Relaxed structures: Fm-3m Ac(111) on F-43m BAs(111)B

3 cells of Ac(111) on 4 of BAs(111)B, with [11-2] along [10-1]; the film is strained by −2.4% and −2.4% in the plane and +1.1% along its normal. The learned potential PET-MAD placed the film on the substrate, for up to three pairs of terminations. DFT then relaxed up to 6 Å on each side of the interface, with the rest of the substrate held and the rest of the film rigid, and the same atoms of each slab alone.

The interface (Ac12As32B32), relaxed in r2SCAN+rVV10:
76
Lattice="6.7606 0 0 -3.3803 5.8548 0 0 0 48" pbc="T T F"
As -1.663 2.957 6.992
B -0.207 2.083 8.491
B 3.592 2.073 8.48
B -1.673 4.651 8.544
B 1.708 4.896 8.775
As 0.042 0.033 9.004
As 3.377 0.029 9.003
As 1.701 2.927 9.004
As 5.051 2.939 9.637
B 0.003 0.014 11.208
B 3.379 0.015 11.207
B 1.688 2.916 11.226
B 5.073 2.915 11.556
As 1.693 0.97 11.926
As 5.07 0.942 11.987
As 0.022 3.932 11.984
As 3.355 3.919 11.979
B 1.69 0.976 14.041
B 5.07 0.976 14.041
B 0 3.903 14.041
B 3.38 3.903 14.041
As 0 1.952 14.731
As 3.38 1.952 14.731
As -1.69 4.879 14.731
As 1.69 4.879 14.731
B 0 1.952 16.801
B 3.38 1.952 16.801
B -1.69 4.879 16.801
B 1.69 4.879 16.801
As 0 0 17.491
As 3.38 0 17.491
As -1.69 2.927 17.491
As 1.69 2.927 17.491
B 0 0 19.561
B 3.38 0 19.561
B -1.69 2.927 19.561
B 1.69 2.927 19.561
As 1.69 0.976 20.251
As 5.07 0.976 20.251
As 0 3.903 20.251
As 3.38 3.903 20.251
B 1.69 0.976 22.321
B 5.07 0.976 22.321
B 0 3.903 22.321
B 3.38 3.903 22.321
As 0 1.952 23.011
As 3.38 1.952 23.011
As -1.69 4.879 23.011
As 1.69 4.879 23.011
B 3.38 1.952 24.961
B -0.001 1.941 25.131
B -1.699 4.885 25.131
B 1.699 4.883 25.131
As 0 0 25.843
As 3.381 0.056 25.766
As 1.738 2.898 25.766
As 5.021 2.9 25.767
B 3.381 0.877 27.677
B 2.445 2.486 27.677
B 4.311 2.487 27.675
B -3.38 5.853 27.915
As 1.629 0.944 28.868
As 5.132 0.95 28.867
As 3.376 3.966 28.866
Ac -0.001 3.916 29.302
Ac 3.368 1.909 31.48
Ac 3.385 5.802 31.502
Ac -0.027 4.186 33.717
Ac -0.049 0.409 35.133
Ac 3.338 2.376 35.134
Ac 2.183 0.405 38.152
Ac -1.197 2.357 38.152
Ac 2.183 4.308 38.152
Ac 4.427 0.421 41.271
Ac 1.047 2.372 41.271
Ac -2.333 4.324 41.271

The strained slab of Fm-3m Ac(111) alone (Ac12), relaxed in r2SCAN+rVV10:
12
Lattice="6.7606 0 0 -3.3803 5.8548 0 0 0 23.04" pbc="T T F"
Ac 4.56 0.633 6.653
Ac 1.191 2.581 6.659
Ac -2.194 4.525 6.655
Ac 0.042 0.606 9.795
Ac 3.428 2.556 9.811
Ac 0.045 4.512 9.8
Ac 2.204 0.443 13.136
Ac -1.177 2.394 13.136
Ac 2.204 4.346 13.136
Ac 4.448 0.458 16.255
Ac 1.067 2.41 16.255
Ac -2.313 4.362 16.255

The interface (Ac12As32B32), relaxed in r2SCAN+rVV10:
76
Lattice="6.7606 0 0 -3.3803 5.8548 0 0 0 44.8" pbc="T T F"
B 1.694 1.057 6.536
B 0.07 3.866 6.535
B 3.316 3.871 6.537
As -0.113 1.885 6.678
As 3.495 1.893 6.676
As -1.687 4.883 6.738
As 1.692 5.016 6.677
B -0.004 1.949 8.826
B 3.39 1.949 8.827
B 1.693 4.89 8.825
B -1.687 4.881 8.883
As -0.001 0.005 9.532
As 3.387 0.005 9.532
As -1.688 2.926 9.532
As 1.693 2.931 9.518
B 0 0 11.589
B 3.38 0 11.589
B -1.69 2.927 11.589
B 1.69 2.927 11.589
As 1.69 0.976 12.279
As 5.07 0.976 12.279
As 0 3.903 12.279
As 3.38 3.903 12.279
B 1.69 0.976 14.349
B 5.07 0.976 14.349
B 0 3.903 14.349
B 3.38 3.903 14.349
As 0 1.952 15.039
As 3.38 1.952 15.039
As -1.69 4.879 15.039
As 1.69 4.879 15.039
B 0 1.952 17.109
B 3.38 1.952 17.109
B -1.69 4.879 17.109
B 1.69 4.879 17.109
As 0 0 17.799
As 3.38 0 17.799
As -1.69 2.927 17.799
As 1.69 2.927 17.799
B 0 0 19.869
B 3.38 0 19.869
B -1.69 2.927 19.869
B 1.69 2.927 19.869
As 1.69 0.976 20.559
As 5.07 0.976 20.559
As 0 3.903 20.559
As 3.38 3.903 20.559
B 1.692 0.974 22.629
B 5.087 0.98 22.636
B -0.011 3.915 22.623
B 3.368 3.894 22.617
As 3.391 1.942 23.312
As 0.026 1.979 23.331
As -1.721 4.874 23.313
As 1.684 4.876 23.307
B 3.412 1.897 25.374
B 0.041 2.01 25.412
B -1.777 4.861 25.374
B 1.667 4.883 25.366
As 6.678 0.076 26.084
As 5.072 2.908 26.146
As 1.819 2.954 26.137
As -0.079 5.777 26.065
B 2.483 2.959 28.196
Ac 4.132 0.801 28.83
Ac -2.524 4.899 28.76
Ac 0.116 2.789 28.893
Ac 2.489 2.993 31.817
Ac 5.93 1.05 32.3
Ac -0.837 4.981 32.312
Ac 1.45 0.957 35.454
Ac 4.83 2.909 35.454
Ac 1.45 4.86 35.454
Ac 3.694 0.973 38.574
Ac 0.314 2.924 38.574
Ac 3.694 4.876 38.574
